Relaxed structures from a DFT study of Tc on Si's site in SiC (P63mc)

They can include metastable forms and reference structures, such as a clean host or a free molecule. Learned potentials proposed many of the starting structures, and made any amorphous part.

A periodic cell (C80Si79Tc, charge +1, net moment 2 μB), relaxed in HSE06:
160
Lattice="-6.1558 10.6622 0 7.6948 -2.6655 -10.0772 -12.3116 -5.3311 0" pbc="T T T"
Si -4.613 -7.994 -10.076
Si -6.154 -5.32 -10.076
Si -0.044 -5.345 -10.067
Si 1.53 -2.623 -10.066
Si 4.628 -2.621 -10.066
Si -9.224 -0.004 -10.076
Si 0.004 0.002 -10.075
Si -4.651 2.634 -10.067
Si -1.506 2.637 -10.066
Si 0.044 5.318 -10.066
C -6.155 -5.328 -8.188
C -3.081 -5.331 -8.188
C -7.694 -2.666 -8.188
C -4.616 -2.665 -8.188
C -1.539 -2.666 -8.189
C 1.537 -2.66 -8.186
C 4.62 -2.66 -8.186
C -9.231 -0.001 -8.188
C -6.156 -0.003 -8.188
C -3.078 0 -8.189
C 0.001 0 -8.188
C 3.078 0.001 -8.189
C -10.773 2.665 -8.189
C -7.697 2.664 -8.189
C -4.621 2.66 -8.187
C -1.535 2.661 -8.186
C 1.54 2.665 -8.188
C -6.162 5.33 -8.187
C 0.007 5.33 -8.185
C -3.078 5.331 -8.139
Si -4.619 -6.22 -7.558
Si -6.155 -3.552 -7.558
Si -3.08 -3.554 -7.559
Si -0.003 -3.553 -7.556
Si -7.694 -0.891 -7.557
Si -4.617 -0.89 -7.558
Si -1.538 -0.888 -7.558
Si 1.538 -0.881 -7.552
Si 4.618 -0.88 -7.554
Si -9.235 1.775 -7.556
Si -6.163 1.77 -7.555
Si -3.078 1.773 -7.556
Si 0.007 1.773 -7.552
Si 3.079 1.777 -7.557
Si -7.704 4.439 -7.555
Si 1.549 4.44 -7.552
Si 0.004 7.11 -7.554
Si -4.643 4.427 -7.545
Si -1.512 4.428 -7.543
Si -3.077 7.138 -7.544
C -7.697 -6.219 -5.663
C -9.236 -3.555 -5.664
C -6.156 -3.554 -5.66
C -3.078 -3.554 -5.661
C -10.771 -0.889 -5.661
C -7.695 -0.889 -5.663
C -4.616 -0.888 -5.661
C -1.538 -0.888 -5.664
C 1.539 -0.888 -5.661
C -12.312 1.777 -5.662
C -9.234 1.776 -5.663
C -6.157 1.778 -5.664
C -3.078 1.78 -5.665
C 0.001 1.776 -5.661
C -10.773 4.442 -5.664
C -7.694 4.441 -5.664
C -4.619 4.441 -5.658
C -1.536 4.442 -5.657
C -6.153 7.107 -5.665
C -3.077 7.111 -5.658
Si -6.158 -5.334 -5.046
Si -7.699 -2.667 -5.047
Si -4.617 -2.665 -5.046
Si -1.535 -2.666 -5.048
Si -12.307 0.001 -5.036
Si -9.233 0 -5.039
Si -6.157 0.002 -5.047
Si -3.076 0.003 -5.047
Si 0 0 -5.038
Si 3.077 0 -5.038
Si -13.848 2.667 -5.037
Si -10.772 2.665 -5.04
Si -7.696 2.664 -5.04
Si -4.618 2.663 -5.038
Si -1.537 2.663 -5.037
Si 1.539 2.665 -5.038
Si -9.232 5.328 -5.047
Si -6.159 5.331 -5.038
Si -3.077 5.331 -5.039
Si -4.618 7.999 -5.037
C -7.703 -2.669 -3.156
C -6.157 0.007 -3.157
C -3.076 0.009 -3.157
C -13.851 2.664 -3.15
C -7.694 2.666 -3.152
C -4.617 2.666 -3.151
C -1.539 2.667 -3.15
C -12.318 5.325 -3.156
C -9.227 5.326 -3.157
C -6.155 5.331 -3.15
C -3.078 5.331 -3.152
C -7.686 7.994 -3.157
C -4.615 7.996 -3.15
C -9.235 -5.332 -3.15
C -10.775 -2.666 -3.15
C -4.616 -2.665 -3.13
C -12.311 0.001 -3.149
C -9.234 0 -3.149
C 0 0 -3.149
C -10.772 2.665 -3.15
Si -6.178 -1.765 -2.556
Si -3.055 -1.764 -2.556
Si -10.773 6.194 -2.556
Si -10.773 -4.442 -2.519
Si -7.699 -4.445 -2.524
Si -12.312 -1.776 -2.52
Si -9.241 -1.776 -2.522
Si -13.851 0.887 -2.519
Si -10.773 0.888 -2.519
Si -7.698 0.892 -2.523
Si -4.616 0.892 -2.524
Si -1.534 0.894 -2.522
Si -12.314 3.547 -2.522
Si -9.232 3.549 -2.523
Si -15.388 3.553 -2.52
Si -6.156 3.554 -2.521
Si -3.077 3.555 -2.52
Si -7.691 6.218 -2.524
Si -4.615 6.219 -2.52
Si -6.149 8.886 -2.522
C -6.238 -1.731 -0.654
C -10.773 6.125 -0.654
C -9.15 8.933 -0.654
C -10.774 -4.442 -0.625
C -12.313 -1.773 -0.625
C -9.249 -1.775 -0.626
C -13.852 0.885 -0.625
C -10.774 0.888 -0.624
C -7.702 0.896 -0.626
C -4.616 0.894 -0.626
C -1.53 0.901 -0.626
C -12.316 3.54 -0.626
C -9.23 3.544 -0.627
C -15.386 3.552 -0.625
C -6.155 3.554 -0.625
C -3.078 3.555 -0.625
C -13.856 6.216 -0.626
C -7.689 6.217 -0.626
C -4.614 6.219 -0.625
C -6.141 8.887 -0.626
Si -10.784 -2.667 0.001
Si -12.312 0.001 -0.001
Si -9.239 0.001 0.001
Si -13.855 2.656 0.001
Si -10.773 2.66 0.001
Si -4.615 2.675 0
Si -15.398 5.325 0
Si -6.146 5.328 0.001
Si -3.077 5.33 0
Tc -10.772 7.997 -0.048

A periodic cell (C80Si79Tc, charge -1), relaxed in HSE06:
160
Lattice="-6.1558 10.6622 0 7.6948 -2.6655 -10.0772 -12.3116 -5.3311 0" pbc="T T T"
Si -3.076 -5.33 -10.076
Si -7.69 -2.665 -10.075
Si -4.613 -2.668 -10.075
Si 1.537 -2.667 -10.073
Si 4.615 -2.67 -10.074
Si 7.693 -2.663 -10.076
Si -6.15 0.002 -10.074
Si -0.006 0.004 -10.069
Si 3.075 0.001 -10.074
Si 6.156 -0.002 -10.075
Si 1.543 2.67 -10.074
Si -3.078 5.323 -10.069
Si 0.006 5.332 -10.074
C -6.161 -5.339 -8.185
C -3.079 -5.332 -8.188
C -7.686 -2.666 -8.186
C -4.626 -2.689 -8.188
C -1.531 -2.682 -8.19
C 1.538 -2.666 -8.185
C 4.613 -2.667 -8.184
C -3.079 -0.111 -8.23
C -9.23 0.003 -8.189
C -6.156 -0.001 -8.187
C 0.001 0 -8.183
C 3.079 0 -8.184
C -10.777 2.672 -8.187
C -7.721 2.668 -8.191
C -4.714 2.719 -8.23
C -1.438 2.723 -8.229
C 1.569 2.67 -8.187
C -6.167 5.345 -8.19
C -3.079 5.33 -8.183
C 0.018 5.353 -8.187
Si -4.617 -6.218 -7.558
Si -6.155 -3.564 -7.557
Si -3.076 -3.556 -7.559
Si -0.003 -3.556 -7.558
Si -7.689 -0.887 -7.559
Si -4.616 -0.908 -7.562
Si -1.541 -0.905 -7.562
Si 1.536 -0.888 -7.557
Si 4.614 -0.893 -7.557
Si -9.243 1.78 -7.559
Si -6.173 1.787 -7.563
Si 0.02 1.789 -7.562
Si 3.09 1.779 -7.557
Si -7.697 4.443 -7.559
Si -4.633 4.448 -7.562
Si 1.545 4.446 -7.557
Si -1.52 4.453 -7.563
Si -3.08 7.104 -7.556
Si 0.002 7.116 -7.557
Tc -3.077 1.778 -7.515
C -7.696 -6.221 -5.662
C -9.23 -3.554 -5.662
C -6.155 -3.556 -5.662
C -3.077 -3.555 -5.663
C -10.77 -0.887 -5.662
C -7.692 -0.887 -5.665
C -4.615 -0.892 -5.662
C -1.541 -0.89 -5.662
C 1.537 -0.889 -5.662
C -12.311 1.779 -5.661
C -9.235 1.778 -5.663
C -6.158 1.78 -5.662
C 0.003 1.781 -5.662
C -10.772 4.443 -5.662
C -7.695 4.443 -5.663
C -4.62 4.441 -5.662
C -1.535 4.442 -5.663
C -6.156 7.107 -5.661
C -3.079 7.106 -5.661
C -3.078 1.777 -5.484
Si -6.156 -5.332 -5.039
Si -7.692 -2.663 -5.042
Si -4.615 -2.663 -5.039
Si -1.539 -2.661 -5.041
Si -9.23 0 -5.042
Si -6.149 0.004 -5.042
Si -3.078 0.004 -5.016
Si -0.006 0.004 -5.044
Si 3.075 -0.001 -5.042
Si -10.773 2.666 -5.039
Si -7.692 2.665 -5.04
Si -4.613 2.663 -5.016
Si -1.543 2.663 -5.018
Si 1.538 2.666 -5.041
Si -9.232 5.332 -5.039
Si -6.152 5.328 -5.041
Si -3.078 5.323 -5.043
Si -0.002 5.329 -5.042
Si -4.618 7.996 -5.04
Si -1.541 7.994 -5.039
C -9.237 -5.332 -3.155
C -7.692 -2.662 -3.155
C -12.311 -0.001 -3.153
C -9.229 0 -3.155
C -0.002 0.002 -3.151
C -13.852 2.664 -3.151
C -10.773 2.665 -3.151
C -12.313 5.33 -3.152
C -9.232 5.332 -3.151
C -6.154 5.33 -3.151
C -7.694 7.998 -3.151
C -10.769 -2.664 -3.15
C -4.616 -2.668 -3.148
C -6.154 0.001 -3.149
C -3.079 -0.018 -3.12
C -7.696 2.667 -3.149
C -4.632 2.674 -3.12
C -1.524 2.673 -3.122
C -3.076 5.329 -3.15
C -4.617 7.997 -3.15
Si -10.775 -4.441 -2.521
Si -7.7 -4.439 -2.527
Si -12.307 -1.775 -2.508
Si -9.231 -1.776 -2.521
Si -6.153 -1.777 -2.518
Si -3.078 -1.784 -2.505
Si -13.849 0.886 -2.519
Si -10.771 0.883 -2.527
Si -7.693 0.89 -2.518
Si -4.615 0.889 -2.513
Si -1.542 0.889 -2.514
Si -15.389 3.554 -2.519
Si -12.313 3.553 -2.518
Si -9.233 3.554 -2.517
Si -6.161 3.557 -2.505
Si -3.078 3.552 -2.514
Si -10.773 6.219 -2.517
Si -7.688 6.223 -2.525
Si -4.615 6.218 -2.52
Si -6.156 8.887 -2.52
C -10.777 -4.441 -0.627
C -12.309 -1.778 -0.616
C -9.233 -1.777 -0.628
C -6.155 -1.778 -0.622
C -13.847 0.888 -0.623
C -10.772 0.873 -0.643
C -7.695 0.89 -0.622
C -4.619 0.888 -0.616
C -1.541 0.886 -0.618
C -15.387 3.555 -0.625
C -12.312 3.553 -0.629
C -9.234 3.554 -0.627
C -6.161 3.558 -0.612
C -3.078 3.555 -0.617
C -13.865 6.227 -0.645
C -10.773 6.218 -0.627
C -7.678 6.229 -0.641
C -4.611 6.221 -0.625
C -9.234 8.877 -0.612
C -6.152 8.889 -0.625
Si -7.697 -2.666 -0.001
Si -9.234 -0.002 -0.001
Si -10.773 2.649 -0.008
Si -16.925 2.667 -0.001
Si -15.393 5.334 -0.002
Si -12.326 5.338 -0.009
Si -9.218 5.34 -0.007

A periodic cell (C80Si79Tc, net moment 1 μB), relaxed in HSE06:
160
Lattice="-6.1558 10.6622 0 7.6948 -2.6655 -10.0772 -12.3116 -5.3311 0" pbc="T T T"
Si -6.154 -5.317 -10.076
Si -0.038 -5.334 -10.073
Si 1.526 -2.65 -10.074
Si 4.636 -2.625 -10.069
Si -4.638 2.634 -10.072
Si -1.531 2.647 -10.074
Si 0.045 5.327 -10.069
C -6.156 -5.326 -8.187
C -3.081 -5.331 -8.188
C -7.695 -2.667 -8.187
C -4.617 -2.664 -8.188
C -1.539 -2.666 -8.19
C 1.537 -2.663 -8.188
C 4.619 -2.657 -8.184
C -9.23 -0.001 -8.188
C -6.156 -0.002 -8.188
C -3.078 0.001 -8.189
C 0.001 0 -8.189
C 3.076 0 -8.19
C -10.773 2.665 -8.189
C -7.696 2.664 -8.191
C -4.62 2.663 -8.188
C -1.537 2.663 -8.188
C 1.539 2.665 -8.189
C -6.16 5.329 -8.188
C 0.009 5.329 -8.183
C -3.065 5.339 -8.134
Si -4.618 -6.22 -7.558
Si -6.154 -3.551 -7.556
Si -3.079 -3.553 -7.558
Si 0.001 -3.555 -7.56
Si -7.694 -0.89 -7.557
Si -4.616 -0.889 -7.557
Si -1.538 -0.888 -7.56
Si 1.537 -0.887 -7.557
Si 4.617 -0.884 -7.556
Si -9.234 1.776 -7.558
Si -6.158 1.776 -7.559
Si -3.078 1.779 -7.56
Si 0.001 1.775 -7.557
Si 3.076 1.776 -7.56
Si -7.697 4.441 -7.559
Si -4.616 4.443 -7.56
Si 1.545 4.441 -7.554
Si 0.001 7.108 -7.556
Si -1.531 4.437 -7.547
Si -3.079 7.118 -7.548
C -7.698 -6.218 -5.665
C -9.238 -3.556 -5.667
C -6.155 -3.552 -5.658
C -3.078 -3.553 -5.66
C -10.769 -0.89 -5.66
C -7.695 -0.889 -5.664
C -4.616 -0.889 -5.66
C -1.538 -0.888 -5.665
C 1.537 -0.888 -5.663
C -12.312 1.777 -5.662
C -9.234 1.777 -5.663
C -6.156 1.779 -5.667
C -3.077 1.781 -5.666
C 0 1.776 -5.663
C -10.774 4.442 -5.665
C -7.693 4.441 -5.667
C -4.618 4.442 -5.661
C -1.53 4.44 -5.652
C -6.153 7.107 -5.666
C -3.076 7.116 -5.653
Si -6.16 -5.334 -5.046
Si -7.701 -2.668 -5.047
Si -4.616 -2.665 -5.031
Si -1.534 -2.666 -5.045
Si -12.308 0 -5.035
Si -9.232 0 -5.039
Si -6.156 0.005 -5.047
Si -3.076 0.005 -5.045
Si -0.001 0 -5.039
Si 3.076 0 -5.04
Si -13.85 2.668 -5.037
Si -10.773 2.665 -5.04
Si -7.695 2.666 -5.042
Si -4.617 2.667 -5.041
Si -1.537 2.666 -5.037
Si 1.538 2.664 -5.04
Si -9.23 5.328 -5.047
Si -6.155 5.33 -5.041
Si -3.075 5.332 -5.043
Si -4.616 7.998 -5.037
C -9.237 -5.333 -3.151
C -10.778 -2.667 -3.152
C -7.709 -2.671 -3.164
C -6.158 0.01 -3.164
C -3.076 0.009 -3.158
C -13.851 2.663 -3.15
C -10.772 2.665 -3.15
C -7.694 2.666 -3.154
C -4.617 2.665 -3.151
C -12.322 5.322 -3.164
C -9.226 5.325 -3.165
C -6.156 5.331 -3.151
C -3.078 5.33 -3.152
C -7.686 7.994 -3.159
C -4.619 -2.667 -3.116
C -12.31 0.002 -3.147
C -9.234 0 -3.149
C -0.001 0 -3.149
C -1.54 2.667 -3.15
C -4.616 7.996 -3.15
Si -10.774 -4.443 -2.519
Si -7.698 -4.445 -2.523
Si -12.314 -1.775 -2.519
Si -9.242 -1.778 -2.521
Si -6.188 -1.762 -2.542
Si -3.053 -1.763 -2.535
Si -13.852 0.886 -2.519
Si -10.773 0.889 -2.518
Si -7.696 0.892 -2.522
Si -4.618 0.888 -2.523
Si -1.536 0.894 -2.518
Si -12.315 3.548 -2.52
Si -15.388 3.552 -2.52
Si -9.231 3.552 -2.522
Si -6.156 3.554 -2.522
Si -3.079 3.554 -2.52
Si -10.775 6.184 -2.542
Si -7.695 6.219 -2.523
Si -4.616 6.219 -2.52
Si -6.15 8.885 -2.519
C -6.27 -1.729 -0.671
C -10.787 6.097 -0.671
C -9.107 8.958 -0.654
C -10.773 -4.441 -0.625
C -12.316 -1.769 -0.624
C -9.261 -1.777 -0.627
C -13.855 0.881 -0.624
C -10.774 0.89 -0.624
C -7.703 0.898 -0.627
C -4.619 0.888 -0.627
C -1.523 0.913 -0.624
C -12.323 3.531 -0.626
C -9.228 3.543 -0.627
C -15.383 3.551 -0.625
C -6.157 3.554 -0.626
C -3.082 3.553 -0.625
C -13.857 6.215 -0.626
C -7.694 6.219 -0.626
C -4.616 6.218 -0.624
C -6.127 8.887 -0.624
Tc -10.749 8.01 -0.096
Si -12.307 -5.328 0
Si -10.786 -2.665 -0.001
Si -12.312 0.003 -0.001
Si -9.238 0 -0.003
Si -16.915 2.663 0
Si -13.854 2.654 0
Si -10.773 2.664 -0.002
Si -7.694 2.666 -0.001
Si -4.619 2.667 -0.002
Si -15.393 5.328 -0.003
Si -6.154 5.329 -0.002
Si -3.08 5.327 0

A periodic cell (C80Si79Tc, charge -1), relaxed in HSE06:
160
Lattice="-6.1558 10.6622 0 7.6948 -2.6655 -10.0772 -12.3116 -5.3311 0" pbc="T T T"
Si -0.03 -5.322 -10.073
Si 1.518 -2.649 -10.072
Si 4.642 -2.644 -10.072
Si -4.623 2.635 -10.073
Si -1.534 2.64 -10.072
Si 0.032 5.343 -10.071
C -6.157 -5.326 -8.185
C -3.082 -5.33 -8.186
C -7.695 -2.667 -8.186
C -4.617 -2.664 -8.188
C -1.539 -2.666 -8.189
C 1.538 -2.66 -8.184
C 4.62 -2.66 -8.184
C -9.23 -0.001 -8.187
C -6.156 -0.004 -8.186
C -3.078 0.001 -8.188
C 0.003 0.002 -8.187
C 3.077 0 -8.19
C -10.773 2.666 -8.19
C -7.696 2.665 -8.191
C -4.621 2.662 -8.186
C -1.534 2.663 -8.184
C 1.539 2.666 -8.189
C -6.162 5.33 -8.186
C -3.077 5.331 -8.156
C 0.007 5.331 -8.183
Si -4.619 -6.22 -7.558
Si -6.153 -3.551 -7.552
Si -3.079 -3.552 -7.555
Si 0.005 -3.557 -7.563
Si -7.695 -0.889 -7.556
Si -4.615 -0.889 -7.554
Si -1.537 -0.887 -7.56
Si 1.539 -0.891 -7.555
Si 4.614 -0.89 -7.558
Si -9.234 1.777 -7.559
Si -6.154 1.779 -7.559
Si -3.078 1.784 -7.562
Si -0.002 1.779 -7.556
Si 3.075 1.775 -7.56
Si -7.693 4.443 -7.56
Si 1.539 4.444 -7.556
Si -4.602 4.452 -7.568
Si -1.553 4.453 -7.567
Si -3.077 7.09 -7.568
Si -0.003 7.107 -7.56
C -7.698 -6.218 -5.666
C -9.237 -3.556 -5.667
C -6.153 -3.551 -5.655
C -3.08 -3.552 -5.657
C -10.77 -0.889 -5.66
C -7.695 -0.889 -5.663
C -4.615 -0.89 -5.656
C -1.538 -0.887 -5.666
C 1.538 -0.887 -5.66
C -12.311 1.778 -5.662
C -9.234 1.777 -5.663
C -6.157 1.778 -5.668
C -3.078 1.783 -5.668
C 0 1.776 -5.661
C -10.774 4.442 -5.665
C -7.695 4.441 -5.668
C -4.623 4.439 -5.658
C -1.531 4.441 -5.657
C -6.152 7.106 -5.668
C -3.077 7.115 -5.659
Si -6.161 -5.334 -5.042
Si -7.701 -2.668 -5.042
Si -4.615 -2.664 -5.011
Si -1.531 -2.668 -5.045
Si -9.233 0 -5.037
Si -6.156 0.006 -5.043
Si -3.076 0.009 -5.044
Si 0 0 -5.038
Si 3.076 -0.001 -5.038
Si -10.774 2.666 -5.039
Si -7.694 2.667 -5.042
Si -4.618 2.669 -5.04
Si -1.538 2.671 -5.04
Si 1.537 2.665 -5.039
Si -9.23 5.328 -5.044
Si -6.154 5.329 -5.04
Si -3.078 5.331 -5.05
Si -0.001 5.33 -5.039
Si -4.613 7.995 -5.041
Si -1.542 7.996 -5.041
C -10.778 -2.666 -3.151
C -7.71 -2.671 -3.166
C -6.157 0.013 -3.167
C -3.074 0.015 -3.167
C -13.85 2.662 -3.151
C -7.693 2.667 -3.155
C -1.539 2.669 -3.151
C -12.323 5.322 -3.166
C -9.223 5.324 -3.167
C -3.078 5.33 -3.153
C -7.68 7.993 -3.167
C -4.613 7.996 -3.151
C -9.235 -5.332 -3.149
C -4.616 -2.665 -3.096
C -12.31 0.003 -3.148
C -9.233 0.001 -3.148
C -0.001 0 -3.148
C -10.771 2.667 -3.149
C -4.617 2.664 -3.15
C -6.156 5.332 -3.149
Si -10.774 -4.442 -2.518
Si -7.692 -4.441 -2.519
Si -12.315 -1.774 -2.519
Si -9.24 -1.779 -2.518
Si -6.192 -1.756 -2.519
Si -3.04 -1.755 -2.519
Si -13.853 0.886 -2.52
Si -10.772 0.891 -2.517
Si -7.693 0.893 -2.518
Si -4.616 0.884 -2.52
Si -1.539 0.895 -2.517
Si -15.387 3.552 -2.519
Si -12.315 3.551 -2.518
Si -9.229 3.555 -2.518
Si -6.155 3.555 -2.521
Si -3.08 3.554 -2.521
Si -10.773 6.179 -2.519
Si -7.698 6.223 -2.52
Si -4.616 6.219 -2.521
Si -6.15 8.883 -2.518
C -6.309 -1.691 -0.678
C -10.774 6.045 -0.678
C -9.077 8.976 -0.678
C -10.771 -4.44 -0.624
C -12.318 -1.767 -0.623
C -9.269 -1.777 -0.625
C -13.857 0.879 -0.624
C -10.775 0.89 -0.623
C -7.707 0.91 -0.625
C -4.616 0.887 -0.624
C -1.521 0.92 -0.624
C -12.326 3.524 -0.625
C -9.22 3.535 -0.625
C -15.379 3.552 -0.624
C -6.155 3.556 -0.625
C -3.082 3.554 -0.624
C -13.85 6.219 -0.625
C -7.695 6.222 -0.624
C -4.614 6.219 -0.624
C -6.119 8.886 -0.625
Tc -10.771 7.998 -0.193
Si -12.309 -5.329 -0.004
Si -13.849 -2.652 0.001
Si -10.788 -2.663 0
Si -12.312 0.004 -0.001
Si -9.236 0.001 -0.003
Si -16.913 2.666 -0.001
Si -13.852 2.652 0
Si -10.771 2.666 -0.003
Si -7.694 2.667 0
Si -4.619 2.662 -0.003
Si -15.386 5.332 -0.004
Si -6.158 5.334 -0.003
Si -3.081 5.326 0

A periodic cell (C80Si79Tc, net moment 1 μB), relaxed in HSE06:
160
Lattice="-6.1558 10.6622 0 7.6948 -2.6655 -10.0772 -12.3116 -5.3311 0" pbc="T T T"
Si 1.54 -2.667 -10.075
Si 4.617 -2.669 -10.075
Si 0 -0.001 -10.074
Si 3.079 -0.001 -10.075
Si 6.157 -0.002 -10.076
Si -3.078 5.328 -10.073
C -6.157 -5.336 -8.187
C -3.08 -5.332 -8.188
C -7.686 -2.667 -8.188
C -4.619 -2.679 -8.19
C -1.531 -2.68 -8.191
C 1.54 -2.668 -8.186
C 4.616 -2.667 -8.186
C -3.068 -0.097 -8.232
C -9.231 0.001 -8.188
C -6.156 -0.002 -8.187
C 0.006 -0.004 -8.184
C 3.082 -0.002 -8.186
C -10.777 2.668 -8.188
C -7.718 2.668 -8.189
C -4.707 2.714 -8.211
C -1.446 2.703 -8.229
C 1.565 2.667 -8.189
C -6.167 5.342 -8.189
C -3.077 5.33 -8.185
C 0.012 5.34 -8.189
Si -4.617 -6.22 -7.557
Si -6.154 -3.561 -7.557
Si -3.076 -3.557 -7.558
Si 0 -3.554 -7.556
Si -7.694 -0.891 -7.558
Si -4.625 -0.907 -7.556
Si -1.523 -0.913 -7.552
Si 1.544 -0.891 -7.556
Si 4.618 -0.892 -7.556
Si -9.245 1.777 -7.557
Si -6.191 1.775 -7.554
Tc -3.077 1.777 -7.555
Si 0.036 1.776 -7.551
Si 3.092 1.775 -7.556
Si -7.7 4.444 -7.556
Si 1.545 4.442 -7.556
Si -4.631 4.467 -7.554
Si -1.526 4.458 -7.557
Si -3.077 7.108 -7.556
Si 0.001 7.113 -7.557
C -7.695 -6.221 -5.662
C -9.231 -3.555 -5.662
C -6.155 -3.556 -5.663
C -3.077 -3.554 -5.663
C -10.771 -0.889 -5.662
C -7.694 -0.889 -5.664
C -4.618 -0.891 -5.662
C -1.542 -0.888 -5.659
C 1.538 -0.888 -5.661
C -12.312 1.778 -5.663
C -9.237 1.777 -5.662
C -6.164 1.779 -5.659
C 0.002 1.78 -5.658
C -10.773 4.443 -5.663
C -7.696 4.443 -5.662
C -4.622 4.448 -5.659
C -1.537 4.445 -5.664
C -6.157 7.11 -5.661
C -3.079 7.108 -5.661
C -3.085 1.782 -5.545
Si -6.156 -5.332 -5.04
Si -10.77 -2.665 -5.037
Si -7.693 -2.666 -5.04
Si -4.617 -2.668 -5.038
Si -1.54 -2.664 -5.037
Si -9.232 -0.001 -5.041
Si -6.157 0.001 -5.038
Si -3.085 -0.008 -5.02
Si -0.001 0.001 -5.037
Si 3.078 -0.001 -5.039
Si -10.774 2.666 -5.04
Si -7.7 2.666 -5.038
Si -4.634 2.676 -5.014
Si -1.534 2.677 -5.02
Si -9.234 5.332 -5.04
Si -6.158 5.334 -5.038
Si -3.079 5.331 -5.038
Si 0.002 5.331 -5.04
Si -4.617 7.997 -5.038
Si -1.54 7.996 -5.039
C -9.235 -5.332 -3.151
C -7.693 -2.665 -3.152
C -12.311 -0.002 -3.153
C -9.23 -0.002 -3.154
C -13.851 2.664 -3.151
C -10.773 2.664 -3.151
C -12.313 5.33 -3.151
C -9.232 5.332 -3.151
C -6.154 5.33 -3.15
C -7.694 7.998 -3.15
C -10.77 -2.665 -3.148
C -4.616 -2.667 -3.149
C -6.154 -0.001 -3.148
C -3.078 -0.011 -3.131
C 0 0 -3.149
C -7.695 2.665 -3.149
C -4.624 2.669 -3.13
C -1.53 2.669 -3.132
C -3.076 5.329 -3.149
C -4.616 7.996 -3.149
Si -10.773 -4.442 -2.519
Si -7.698 -4.442 -2.525
Si -12.306 -1.777 -2.512
Si -9.231 -1.778 -2.52
Si -6.154 -1.778 -2.518
Si -3.077 -1.783 -2.51
Si -13.849 0.887 -2.519
Si -10.771 0.882 -2.53
Si -7.694 0.888 -2.519
Si -4.616 0.886 -2.513
Si -1.539 0.887 -2.514
Si -15.389 3.554 -2.519
Si -12.313 3.553 -2.523
Si -9.232 3.553 -2.523
Si -6.16 3.556 -2.51
Si -3.076 3.554 -2.513
Si -10.773 6.219 -2.522
Si -7.688 6.222 -2.527
Si -4.615 6.219 -2.519
Si -6.155 8.885 -2.519
C -10.775 -4.442 -0.625
C -12.309 -1.779 -0.62
C -9.233 -1.779 -0.626
C -6.155 -1.779 -0.622
C -13.847 0.888 -0.624
C -10.77 0.873 -0.642
C -7.693 0.888 -0.623
C -4.617 0.887 -0.619
C -1.54 0.886 -0.62
C -15.388 3.554 -0.623
C -12.312 3.553 -0.628
C -9.231 3.552 -0.631
C -6.157 3.555 -0.617
C -3.077 3.554 -0.62
C -13.859 6.223 -0.633
C -10.773 6.218 -0.626
C -7.679 6.225 -0.639
C -4.611 6.22 -0.624
C -9.233 8.879 -0.617
C -6.153 8.886 -0.624
Si -10.771 -2.666 0.001
Si -7.696 -2.665 -0.001
Si -15.385 -0.001 0.001
Si -12.309 -0.004 -0.002
Si -9.231 -0.004 -0.003
Si -0.001 0 0.001
Si -10.772 2.648 -0.032
Si -16.926 2.666 0
Si -13.849 2.665 0
Si -15.394 5.331 -0.001
Si -12.32 5.335 -0.018
Si -9.218 5.338 -0.029
Si -6.148 5.332 0
Si -7.69 7.997 -0.001
